Relaxed point defects in MgBeSn2As4 (I-4)

Each is one defect in a periodic cell, named by the atoms that it adds and removes. Nearby atoms may have rearranged, and its site needn't be the most stable one. Unless it was free, the lattice is the bulk crystal's, which may come from another functional.

Ti in place of one Sn atom (As24Be6Mg6Sn11Ti), relaxed in r2SCAN+rVV10:
48
Lattice="2.8934 -8.6802 -5.8646 2.8934 8.6802 -5.8646 8.6802 -2.8934 5.8646" pbc="T T T"
Be 5.762 -2.896 -8.809
Be 5.791 2.888 -8.793
As 4.433 -4.153 -7.452
As 7.103 -1.624 -7.446
As 4.48 1.602 -7.415
Mg 8.724 -2.967 -5.951
Sn 5.768 -5.761 -5.886
Sn 11.558 0.005 -5.862
Sn 5.791 -0.023 -5.845
Mg 2.97 2.92 -5.775
Mg 8.638 2.852 -5.793
As 4.179 -7.1 -4.3
As 7.403 -4.471 -4.314
As 13.169 -4.474 -4.304
As 4.171 -1.35 -4.284
As 9.946 -1.356 -4.327
As 7.304 1.31 -4.175
As 4.321 4.475 -4.172
Sn 5.789 -8.673 -2.937
Be 8.663 -5.789 -2.94
Sn 5.801 -2.909 -2.93
Sn 11.57 -2.892 -2.928
Be 2.896 -0.033 -2.932
Be 8.721 -0.019 -2.936
Ti 5.804 2.884 -2.947
Sn 11.577 2.886 -2.919
As 4.211 1.429 -1.707
As 7.363 4.374 -1.708
As 9.983 -10.28 -1.565
As 4.222 -4.518 -1.555
As 9.977 -4.496 -1.576
As 1.58 -1.29 -1.56
As 7.364 -1.278 -1.575
As 7.338 -7.054 -1.549
As 10.045 1.239 -1.543
Mg 5.741 0.074 -0.099
Mg 11.538 -5.792 0.001
Sn 2.928 -2.882 0.005
Sn 8.667 -2.891 0
Sn 8.676 2.862 -0.015
As 4.537 -1.52 1.547
As 10.28 -7.379 1.587
As 7.075 -4.212 1.585
As 10.286 -1.587 1.577
As 7.043 1.57 1.559
Be 5.786 -2.862 2.918
Sn 8.662 -0.005 2.919
Mg 8.676 -2.892 5.86

Ti in place of one Sn atom (As24Be6Mg6Sn11Ti, charge -2, atomic moments summing to 1.5 μB), loosely relaxed in r2SCAN+rVV10:
48
Lattice="2.8934 -8.6802 -5.8646 2.8934 8.6802 -5.8646 8.6802 -2.8934 5.8646" pbc="T T T"
Be 5.782 -2.915 -8.816
Sn 8.676 -0.021 -8.801
Be 5.769 2.882 -8.767
As 4.466 -4.161 -7.425
As 7.103 -1.641 -7.44
As 4.479 1.593 -7.381
Sn 5.79 -5.856 -5.903
Mg 8.732 -2.963 -5.931
Sn 11.556 -0.005 -5.863
Sn 5.885 0.009 -5.821
Mg 8.631 2.846 -5.814
Mg 2.947 2.95 -5.802
Sn 5.716 5.782 -5.829
As 4.149 -7.104 -4.264
As 7.38 -4.484 -4.314
As 13.214 -4.486 -4.288
As 9.96 -1.36 -4.302
As 4.18 -1.32 -4.311
As 7.386 1.321 -4.184
As 4.239 4.449 -4.192
Be 8.674 -5.791 -2.959
Be 8.718 -0.021 -2.951
Sn 5.779 -2.903 -2.939
Sn 11.615 -2.897 -2.945
Be 2.886 -0.023 -2.94
Ti 5.801 2.885 -2.932
Sn 11.547 2.884 -2.898
As 4.205 1.327 -1.681
As 7.366 4.474 -1.687
As 10.006 -10.265 -1.578
As 7.349 -7.054 -1.57
As 9.992 -4.499 -1.588
As 1.566 -1.274 -1.601
As 7.365 -1.287 -1.582
As 4.193 -4.496 -1.548
As 9.998 1.25 -1.538
Mg 5.733 0.052 -0.082
Mg 11.555 -5.794 0.004
Sn 8.671 -2.895 -0.006
Mg 0.002 -0.003 -0.006
Sn 8.659 2.962 -0.042
As 4.528 -1.553 1.542
As 7.065 1.583 1.539
As 10.274 -7.375 1.597
As 7.065 -4.209 1.571
As 10.285 -1.573 1.557
Be 5.792 -2.857 2.931
Sn 8.685 0.026 2.919

Ti in place of one Sn atom (As24Be6Mg6Sn11Ti, charge -4, atomic moments summing to 1.4 μB), relaxed in r2SCAN+rVV10:
48
Lattice="2.8934 -8.6802 -5.8646 2.8934 8.6802 -5.8646 8.6802 -2.8934 5.8646" pbc="T T T"
Be 5.809 -2.956 -8.815
Sn 8.593 -0.043 -8.745
As 4.495 -4.158 -7.425
As 4.69 1.608 -7.398
As 6.878 -1.631 -7.348
Sn 5.797 -5.793 -5.855
Mg 2.964 -2.79 -5.859
Mg 8.621 -2.843 -5.909
Mg 3.006 2.783 -5.872
Mg 8.617 2.827 -5.851
Sn 5.79 5.758 -5.863
Mg 14.434 -2.894 -5.823
Ti 5.796 0.023 -5.848
As 9.926 -7.063 -4.312
As 4.125 -7.037 -4.3
As 7.448 -4.484 -4.309
As 13.212 -4.545 -4.28
As 9.915 -1.262 -4.347
As 4.166 -1.104 -4.33
As 7.432 1.146 -4.314
As 4.163 4.444 -4.299
Be 2.871 -5.719 -2.962
Sn 5.774 -2.82 -2.991
Sn 5.834 2.821 -2.963
Sn 11.566 2.877 -2.95
Be 8.68 -5.776 -2.947
Sn 11.609 -2.836 -2.917
Be 2.841 -0.043 -2.886
Be 8.758 0.014 -2.917
Be 8.652 5.771 -2.939
As 9.949 -10.326 -1.555
As 7.373 -7.012 -1.588
As 4.206 -4.512 -1.581
As 9.97 -4.534 -1.567
As 7.434 -1.241 -1.558
As 7.371 4.536 -1.55
As 1.556 -1.271 -1.519
As 4.163 1.232 -1.539
As 10.049 1.204 -1.511
Sn 8.666 -8.647 -0.024
Sn 8.664 -2.918 0.004
Mg 5.79 -0.025 0
Sn 8.703 2.887 -0.014
As 10.348 -7.342 1.51
As 6.991 -4.198 1.562
As 4.52 -1.617 1.566
As 10.324 -1.637 1.577
Sn 8.671 -0.008 2.921

Ti in place of one Sn atom (As24Be6Mg6Sn11Ti, charge -3, atomic moments summing to 0.8 μB), relaxed in r2SCAN+rVV10:
48
Lattice="2.8934 -8.6802 -5.8646 2.8934 8.6802 -5.8646 8.6802 -2.8934 5.8646" pbc="T T T"
Be 5.812 -2.945 -8.818
Sn 8.624 -0.04 -8.744
As 4.485 -4.159 -7.437
As 6.907 -1.611 -7.36
As 4.658 1.614 -7.404
Sn 5.795 -5.788 -5.868
Mg 2.95 -2.802 -5.865
Mg 8.618 -2.831 -5.882
Ti 5.781 0.012 -5.863
Mg 2.984 2.8 -5.873
Sn 5.8 5.749 -5.867
Mg 14.447 -2.885 -5.847
Mg 8.615 2.809 -5.835
As 4.154 -7.059 -4.309
As 7.433 -4.484 -4.307
As 13.21 -4.513 -4.285
As 9.951 -1.277 -4.312
As 4.186 -1.138 -4.339
As 7.368 1.161 -4.291
As 4.173 4.435 -4.295
Be 8.676 -5.787 -2.956
Be 2.881 -5.738 -2.976
Sn 5.767 -2.839 -2.97
Sn 11.615 -2.848 -2.885
Be 2.854 -0.044 -2.915
Be 8.741 0.022 -2.915
Sn 5.827 2.846 -2.927
Sn 11.578 2.883 -2.925
Be 8.659 5.775 -2.949
As 9.955 -10.316 -1.57
As 7.378 -7.014 -1.58
As 4.204 -4.54 -1.574
As 9.962 -4.535 -1.575
As 7.429 -1.255 -1.555
As 4.162 1.239 -1.561
As 1.576 -1.275 -1.529
As 10.032 1.232 -1.515
As 7.365 4.557 -1.546
Sn 8.675 -8.648 -0.02
Sn 8.66 -2.924 0.006
Mg 5.787 -0.018 -0.016
Sn 8.694 2.908 -0.006
As 10.334 -7.332 1.521
As 7.039 1.607 1.546
As 7.011 -4.227 1.574
As 4.519 -1.608 1.557
As 10.314 -1.634 1.571
Sn 8.674 -0.007 2.914

Ti in place of one Sn atom (As24Be6Mg6Sn11Ti, charge -1, atomic moments summing to 0.8 μB), relaxed in r2SCAN+rVV10:
48
Lattice="2.8934 -8.6802 -5.8646 2.8934 8.6802 -5.8646 8.6802 -2.8934 5.8646" pbc="T T T"
Be 5.823 -2.932 -8.814
Sn 8.645 -0.028 -8.777
As 4.472 -4.175 -7.437
As 6.987 -1.554 -7.417
As 4.587 1.533 -7.433
Sn 5.794 -5.781 -5.858
Mg 2.961 -2.792 -5.852
Mg 8.621 -2.832 -5.884
Ti 5.79 0.002 -5.865
Mg 2.963 2.789 -5.876
Sn 5.77 5.758 -5.855
Mg 14.444 -2.889 -5.839
Mg 8.606 2.803 -5.828
As 4.177 -7.083 -4.288
As 7.402 -4.452 -4.286
As 13.177 -4.502 -4.276
As 9.978 -1.3 -4.3
As 4.262 -1.196 -4.283
As 7.325 1.184 -4.273
As 4.176 4.411 -4.293
Be 2.858 -5.758 -2.964
Be 8.675 -5.788 -2.943
Sn 5.761 -2.881 -2.934
Sn 11.592 -2.87 -2.919
Be 2.863 -0.051 -2.915
Be 8.719 0.007 -2.914
Sn 5.813 2.85 -2.93
Sn 11.566 2.875 -2.918
Be 8.655 5.767 -2.931
As 9.978 -10.291 -1.571
As 7.346 -7.056 -1.581
As 4.195 -4.522 -1.568
As 9.992 -4.509 -1.578
As 7.383 -1.299 -1.567
As 4.178 1.272 -1.567
As 1.549 -1.293 -1.54
As 10.033 1.244 -1.528
As 7.339 4.505 -1.545
Sn 8.685 -8.647 -0.007
Sn 8.647 -2.932 0.01
Mg 5.775 -0.023 -0.014
Sn 8.683 2.88 0.003
As 10.317 -7.307 1.539
As 7.025 -4.254 1.587
As 4.488 -1.593 1.576
As 10.268 -1.618 1.583
As 7.059 1.562 1.57
Sn 8.681 -0.009 2.934

Ti in place of one Sn atom (As24Be6Mg6Sn11Ti, charge +2), loosely relaxed in r2SCAN+rVV10:
48
Lattice="2.8934 -8.6802 -5.8646 2.8934 8.6802 -5.8646 8.6802 -2.8934 5.8646" pbc="T T T"
Sn 8.675 -0.003 -8.762
Be 5.525 -2.584 -8.469
As 4.387 1.638 -7.584
As 4.643 -4.335 -7.479
As 7.047 -1.446 -7.27
Mg 3.03 -2.931 -5.954
Mg 8.695 -2.875 -5.9
Mg 2.909 8.659 -5.867
Sn 5.86 -5.94 -5.796
Sn 5.609 0.239 -5.774
Mg 8.636 2.946 -5.792
As 4.662 3.999 -4.622
As 10.027 -1.347 -4.362
As 4.167 -7.146 -4.265
As 7.499 -4.545 -4.342
As 13.202 -4.533 -4.34
As 4.197 -1.345 -4.294
As 6.515 2.329 -4.301
Be 2.917 -5.753 -2.97
Sn 11.582 -2.958 -2.99
Sn 5.893 -2.917 -3.045
Be 8.68 -5.848 -2.89
Be 2.869 -0.104 -2.931
Be 8.703 5.786 -2.907
Be 9.032 -0.316 -2.684
Ti 5.229 3.285 -2.317
As 4.322 -4.494 -1.678
As 10.022 -10.299 -1.558
As 10.043 -4.563 -1.592
As 1.565 -1.317 -1.557
As 7.409 -1.343 -1.578
As 4.251 1.156 -1.612
As 9.941 1.373 -1.637
As 7.326 4.425 -1.649
As 7.311 -7.069 -1.495
Sn 3.068 -2.847 -0.116
Mg 11.457 -0.053 -0.133
Sn 8.744 -8.651 -0.016
Sn 8.727 -2.974 -0.002
Mg 5.838 -0.06 0.008
Sn 8.588 2.866 0.029
As 10.366 -7.336 1.523
As 10.337 -1.635 1.548
As 7.102 -4.214 1.612
As 4.521 -1.581 1.629
As 7.069 1.504 1.629
Sn 8.74 -5.801 2.888
Sn 8.727 -0.078 2.901

Ti in place of one Sn atom (As24Be6Mg6Sn11Ti, charge +1, atomic moments summing to 0.8 μB), loosely relaxed in r2SCAN+rVV10:
48
Lattice="2.8934 -8.6802 -5.8646 2.8934 8.6802 -5.8646 8.6802 -2.8934 5.8646" pbc="T T T"
Be 5.789 -2.947 -8.897
Sn 8.748 -0.162 -8.769
Be 5.747 2.864 -8.749
As 7.111 -1.808 -7.471
As 4.613 -4.309 -7.439
As 4.582 1.459 -7.386
Mg 3.087 -2.82 -5.89
Mg 8.772 -2.882 -5.775
Sn 6.266 0.167 -5.768
Sn 5.641 -6.113 -5.739
Mg 8.338 2.638 -5.679
As 4.25 4.458 -4.479
As 7.39 -4.644 -4.423
As 13.186 -4.598 -4.401
As 4.43 -1.201 -4.375
As 10.182 -1.385 -4.314
As 4.06 -7.297 -4.11
As 6.269 3.182 -3.555
Be 8.657 -5.906 -2.956
Sn 5.836 -2.976 -3.043
Be 3.007 -0.024 -3.02
Sn 11.701 -3.025 -2.89
Be 9.085 -0.375 -2.695
Ti 4.614 3.917 -1.902
As 1.629 -1.231 -1.688
As 7.339 4.563 -1.729
As 10.052 -10.285 -1.612
As 10.027 -4.629 -1.617
As 4.252 -4.544 -1.598
As 7.418 -1.396 -1.633
As 10.019 1.308 -1.641
As 4.199 1.396 -1.648
As 7.254 -7.088 -1.485
Mg 5.804 0.018 -0.175
Sn 2.966 -2.817 -0.133
Mg 11.582 -0.117 -0.106
Sn 8.571 2.839 -0.075
Sn 8.793 -8.629 -0.048
Sn 8.678 -3.041 -0.035
As 10.428 -7.346 1.528
As 7.017 -4.349 1.519
As 10.313 -1.68 1.482
As 4.59 -1.57 1.47
As 7.064 1.461 1.553
Be 5.869 -2.859 2.847
Sn 8.761 -5.792 2.853
Sn 8.769 -0.073 2.855
Mg 8.699 -2.962 5.81
